Relaxed point defects in AlGaSnMgN4 (I-4)

Each is one defect in a periodic cell, named by the atoms that it adds and removes. Nearby atoms may have rearranged, and its site needn't be the most stable one. Unless it was free, the lattice is the bulk crystal's, which may come from another functional.

One interstitial H atom (Al5Ga5HMg5N20Sn5, net moment 0.9 μB), relaxed in r2SCAN with the lattice free:
41
Lattice="6.9485 -2.3005 -4.6118 2.3551 6.983 -4.594 6.9553 -2.2794 4.6114" pbc="T T T"
Ga 9.331 2.304 -6.959
Mg 6.967 4.741 -6.927
H 7.137 2.67 -6.642
N 7.822 3.087 -5.998
N 10.468 1.335 -5.72
N 12.745 3.394 -5.729
Sn 9.276 0.043 -4.602
Al 6.899 2.275 -4.559
Al 11.609 2.375 -4.597
Sn 4.687 4.676 -4.612
N 5.935 -1.157 -3.475
N 10.561 -1.135 -3.481
N 8.008 1.229 -3.463
N 12.644 1.229 -3.48
N 5.953 3.491 -3.46
N 3.392 5.84 -3.47
N 10.635 3.527 -3.435
Mg 9.271 -2.292 -2.313
Ga 6.977 0.032 -2.297
Ga 11.582 0.046 -2.304
Mg 4.653 2.346 -2.293
Mg 9.309 2.393 -2.306
Ga 7.003 4.689 -2.299
N 8.22 -0.937 -1.155
N 3.521 -1 -1.109
N 12.72 -1.022 -1.1
N 1.145 1.048 -1.108
N 5.79 1.065 -1.127
N 10.454 1.117 -1.123
N 8.179 3.666 -1.112
Sn 11.554 -2.302 0.004
Sn 7.014 -2.23 -0.013
Al 0.003 -0.001 0.003
Al 4.659 0.036 0.013
Al 9.323 0.065 -0.012
Sn 6.986 2.358 -0.023
N 10.322 -1.077 1.145
N 8.268 1.158 1.1
N 5.683 -1.08 1.159
Ga 9.286 -2.252 2.325
Mg 6.971 0.045 2.321
